Relaxed surfaces of BaAg2O4 (I41/a)

Miller indices refer to the conventional cell with roughly a = 6.4 Å, c = 10.2 Å. A slab's termination, or an adsorbate's site, needn't be the most stable one. Unless it was free, the lattice is the bulk crystal's, which may come from another functional.

A (110) slab (24 Ag, 12 Ba and 48 O atoms), relaxed in r2SCAN:
84
Lattice="6.8568 0 0 1.7301 13.604 0 0 0 29.397" pbc="T T F"
O 7.737 7.622 7.59
Ag 2.558 8.634 8.007
Ag 6.033 8.583 8.003
O 4.288 9.682 8.281
O 2.596 3.413 8.624
O 1.44 2.773 8.761
Ba 7.359 5.351 8.969
Ba 8.358 12.108 9.111
O 4.771 5.038 9.518
O 5.886 11.69 9.489
O 5.416 0.535 9.737
O 6.027 7.5 9.804
Ag 3.87 3.371 10.225
Ag 4.201 6.827 10.215
Ag 4.834 10.142 10.183
Ag 5.329 13.515 10.188
O 3.443 12.884 10.64
O 2.371 6.204 10.699
O 3.024 1.686 10.912
O 3.698 8.647 10.913
Ba 0.307 1.708 11.255
Ba 7.927 8.531 11.422
O 0.625 4.4 11.631
O 1.503 11.188 11.629
O 5.003 3.367 11.892
O 5.735 10.224 11.968
Ag 2.33 5.11 12.379
Ag 5.788 5.115 12.419
Ag 3.235 11.9 12.381
Ag 6.658 11.926 12.442
O 5.836 0.018 12.983
O 6.631 6.842 13.019
O 4.05 5.863 13.103
O 4.934 12.658 13.156
Ba 3.697 1.684 13.558
Ba 4.494 8.514 13.618
O 0.983 1.587 13.967
O 1.808 8.426 14.004
O 2.245 4.028 14.061
O 3.064 10.87 14.099
Ag 0 0 14.698
Ag 0.455 3.377 14.675
Ag 0.865 6.802 14.698
Ag 8.132 10.227 14.722
O 5.523 2.734 15.298
O 6.342 9.576 15.336
O 6.779 5.178 15.393
O 7.604 12.017 15.43
Ba 4.093 5.09 15.779
Ba 4.89 11.92 15.839
O 3.653 0.946 16.241
O 4.537 7.741 16.294
O 1.956 6.762 16.378
O 2.751 13.586 16.414
Ag 1.929 1.678 16.955
Ag 5.352 1.704 17.016
Ag 2.799 8.489 16.978
Ag 6.257 8.494 17.018
O 2.852 3.38 17.429
O 3.584 10.237 17.505
O 7.084 2.416 17.768
O 7.962 9.204 17.766
Ba 0.66 5.073 17.975
Ba 8.28 11.896 18.142
O 4.888 4.957 18.484
O 5.563 11.918 18.485
O 6.215 7.4 18.698
O 5.144 0.72 18.757
Ag 3.258 0.089 19.209
Ag 3.752 3.462 19.214
Ag 4.386 6.777 19.182
Ag 4.717 10.233 19.172
O 2.56 6.104 19.593
O 3.171 13.069 19.66
O 2.701 1.914 19.908
O 3.816 8.566 19.879
Ba 0.229 1.496 20.286
Ba 1.227 8.253 20.428
O 7.147 10.831 20.636
O 5.991 10.191 20.773
O 4.299 3.922 21.116
Ag 2.554 5.021 21.394
Ag 6.029 4.97 21.39
O 0.85 5.982 21.807

A (110) slab (12 Ag, 6 Ba and 24 O atoms), relaxed in r2SCAN with the first 16 atoms held:
42
Lattice="6.8568 0 0 -0.865 6.802 0 0 0 28.9763" pbc="T T F"
O 3.532 6.707 12.012
Ba 1.714 0 12.432
O 1.282 4.153 12.853
O 5.557 5.114 12.997
Ag -0.433 3.401 13.565
Ag 2.996 3.401 13.565
O 0.435 1.688 14.134
O 4.71 2.649 14.278
Ba 5.143 0 14.698
O 2.46 0.095 15.119
O 2.874 4.457 15.263
Ag 1.498 1.7 15.832
Ag 1.065 5.101 15.832
O 6.113 5.745 16.4
O 0.536 3.306 16.544
Ba 4.71 3.401 16.965
Ba 4.494 3.193 8.098
O 5.165 0.778 8.248
O 2.565 1.797 8.583
Ag 3.443 0.052 9.009
Ag 0.029 0.084 9.052
O 3.478 5.104 9.521
O 0.881 5.997 9.632
Ba 1.301 3.417 10.274
O 5.439 3.495 10.527
O -0.107 1.135 10.865
Ag 4.927 1.717 11.347
Ag 4.511 5.121 11.269
O 3.103 2.344 11.869
O 5.133 0.78 17.372
O 2.537 1.751 17.531
Ag 0.003 0.014 18.076
Ag 3.395 0.033 18.069
O 3.397 5.104 18.532
O 0.843 6.005 18.692
Ba 1.347 3.377 19.383
O -0.112 1.064 19.745
O 5.598 3.648 19.703
Ag 4.464 5.214 20.245
Ag 4.989 1.813 20.295
O 3.443 2.858 20.826
O 4.392 0.002 20.887

A (101) slab (16 Ag, 8 Ba and 32 O atoms), relaxed in r2SCAN:
56
Lattice="6.8568 0 0 -0.865 11.3329 0 0 0 26.6812" pbc="T T F"
Ag 4.681 10.473 8.373
O 4.831 8.469 8.544
Ba 4.733 3.057 8.632
O 2.014 3.817 8.802
Ba 0.669 8.67 8.784
O 6.003 1.012 8.998
O 1.904 5.184 8.99
O 0.823 11.16 9.529
O 4.689 5.439 9.644
O 2.624 9.273 10.379
O 6.485 3.645 10.468
Ag 4.431 8.334 10.511
Ag 2.553 11.319 10.529
Ag 0.009 0.155 10.614
O 3.311 2.016 10.593
Ag 1.466 2.846 10.552
Ag 6.404 5.616 10.64
Ag 2.992 5.511 10.699
O -0.556 7.613 10.761
O 5.109 0.178 11.611
O 1.256 5.771 11.681
O -0.016 10.677 12.264
O 0.951 2.223 12.406
O 3.883 5.164 12.456
O 3.993 8.057 12.475
Ba 5.128 2.732 12.647
Ba 1.297 8.356 12.729
Ag 1.916 0.697 13.279
Ag 4.941 6.553 13.402
Ba 1.729 4.518 14.035
Ba 4.695 10.227 13.952
O 2.974 2.087 14.225
O 1.999 10.526 14.206
O 5.906 5.028 14.275
O 6.008 7.906 14.417
O 5.601 1.48 15
O 1.747 7.072 15.07
O -0.309 10.97 15.92
Ag 0.453 1.634 16.041
Ag 3.865 1.739 15.982
Ag 5.391 4.404 16.129
O 3.546 5.234 16.088
Ag -0.009 7.095 16.067
O 0.372 3.605 16.213
Ag 3.439 7.265 16.152
Ag 1.561 10.249 16.17
O 3.368 9.31 16.302
O 2.168 1.811 17.037
O 5.169 7.423 17.152
O 4.952 2.067 17.691
O 0.854 6.238 17.683
O 4.843 3.434 17.879
Ba 5.323 9.913 17.897
Ba 2.124 4.193 18.049
O 1.16 10.114 18.138
Ag 1.311 8.11 18.309

A (001) slab (12 Ag, 6 Ba and 24 O atoms), relaxed in r2SCAN:
42
Lattice="6.4097 0 0 0 6.4097 0 0 0 31.2357" pbc="T T F"
Ag 0.075 1.603 8.572
O 1.08 3.296 8.744
O 5.48 6.321 8.744
Ba 3.28 4.808 9.092
O 1.626 0.447 9.409
O 4.935 2.76 9.409
Ag 0.108 3.401 10.507
Ag 0.043 6.216 10.507
O 1.876 3.931 11.286
O 4.685 5.685 11.286
Ba 3.28 1.603 11.606
O 1.023 0.077 12.243
O 5.538 3.129 12.243
Ag 1.73 4.807 13.07
Ag 4.831 4.809 13.07
O 4.146 0.13 13.815
O 2.415 3.077 13.815
Ba 0.076 1.603 14.302
O 4.99 3.921 14.855
O 1.571 5.695 14.855
Ag 3.28 0.001 15.618
Ag 3.28 3.206 15.618
O 4.99 0.716 16.381
O 1.571 2.49 16.381
Ba 0.076 4.808 16.934
O 4.146 3.335 17.421
O 2.415 6.282 17.421
Ag 1.73 1.602 18.165
Ag 4.831 1.604 18.165
O 1.023 3.282 18.993
O 5.538 6.334 18.993
Ba 3.28 4.808 19.629
O 1.876 0.726 19.949
O 4.685 2.48 19.949
Ag 0.108 0.196 20.728
Ag 0.043 3.011 20.728
O 1.626 3.652 21.826
O 4.935 5.964 21.826
Ba 3.28 1.603 22.144
O 1.08 0.091 22.492
O 5.48 3.116 22.491
Ag 0.075 4.808 22.663

A (211) slab (32 Ag, 16 Ba and 64 O atoms), relaxed in r2SCAN:
112
Lattice="11.3659 0 0 2.571 13.4704 0 0 0 26.8454" pbc="T T F"
O 2.834 0.832 8.43
Ag 0.784 0.688 8.476
O 4.399 7.742 8.757
Ba 5.419 1.782 8.905
O 10.507 3.671 8.996
Ba 6.857 8.468 8.979
O 11.765 10.637 9.04
O 7.625 3.567 9.114
O 8.925 10.288 9.125
O 10.299 0.65 9.178
Ag 9.096 2.249 9.216
O 3.647 12.24 9.21
Ag 9.931 5.575 9.348
Ag 5.63 12.462 9.307
O 2.38 5.724 9.368
Ag 4.326 5.887 9.368
O 6.335 5.959 9.403
Ag 10.526 9.085 9.361
Ag 11.081 12.429 9.384
O 7.579 12.723 9.416
O 7.733 0.805 9.516
O 9.295 7.488 9.48
Ba 2.889 9.622 9.56
Ba 1.761 3.371 9.679
O 12.131 8.053 9.687
O 4.346 3.942 9.98
O 5.634 10.62 10.057
Ag 7.237 4.74 10.673
Ag 8.506 11.477 10.671
O 10.232 5.538 11.333
O 11.435 12.302 11.39
O 5.139 1.85 11.563
Ba 1.456 6.605 11.721
O 6.486 8.611 11.691
Ba 2.683 13.197 11.691
O 2.259 1.569 11.774
O 3.6 8.337 11.886
Ag 3.857 0.363 11.998
O 8.203 3.552 11.991
Ag 4.552 3.727 11.966
Ag 5.191 7.114 12.048
O 9.471 10.281 11.985
Ag 5.823 10.47 12.043
Ag 10.198 3.685 12.062
O 0.829 3.875 12.104
Ag 11.468 10.447 12.115
O 6.789 5.92 12.238
O 2.105 10.608 12.159
O 8.026 12.643 12.242
Ba 7.576 0.962 12.387
O 3.923 5.592 12.372
Ba 8.922 7.667 12.377
O 5.154 12.333 12.402
O 10.217 1.84 12.813
O 11.467 8.623 12.909
Ag 1.803 2.689 13.381
Ag 3.097 9.456 13.464
O 4.799 3.522 13.936
O 6.049 10.305 14.032
O 13.683 13.282 14.443
Ba 7.344 4.478 14.468
O 12.343 6.553 14.474
Ba 8.69 11.183 14.459
O 9.477 6.225 14.607
O 10.811 12.972 14.604
O 2.795 1.538 14.686
Ag 4.798 1.698 14.73
O 4.072 8.271 14.741
Ag 10.443 1.675 14.802
Ag 11.075 5.031 14.797
Ag 6.068 8.46 14.783
Ag 12.409 11.783 14.847
O 6.795 1.864 14.861
Ag 11.714 8.419 14.88
O 8.063 8.593 14.854
O 1.3 3.808 14.96
Ba 3.444 5.54 15.124
O 2.641 10.576 15.071
O 9.78 3.534 15.155
Ba 4.789 12.419 15.154
O 11.127 10.295 15.282
O 6.034 6.607 15.512
O 7.402 13.314 15.455
Ag 7.76 0.669 16.174
Ag 9.029 7.405 16.172
O 10.632 1.525 16.788
O 11.92 8.204 16.866
O 4.135 4.092 17.159
Ba 3.139 8.774 17.167
Ba 2.011 2.523 17.285
O 8.533 11.34 17.329
O 6.971 4.657 17.366
O 9.931 6.186 17.443
O 11.258 12.893 17.429
Ag 5.74 3.06 17.484
Ag 11.94 6.259 17.477
O 2.521 6.421 17.478
Ag 6.335 6.57 17.498
Ag 7.756 13.187 17.461
Ag 13.207 13.154 17.538
Ag 7.17 9.897 17.63
O 3.824 13.375 17.636
O 7.341 1.857 17.72
O 8.642 8.578 17.732
O 5.967 11.495 17.667
O 4.501 1.509 17.806
O 5.759 8.474 17.849
Ba 9.409 3.677 17.867
Ba 10.847 10.363 17.94
O 11.867 4.403 18.089
O 13.432 11.313 18.416
Ag 4.117 11.458 18.369
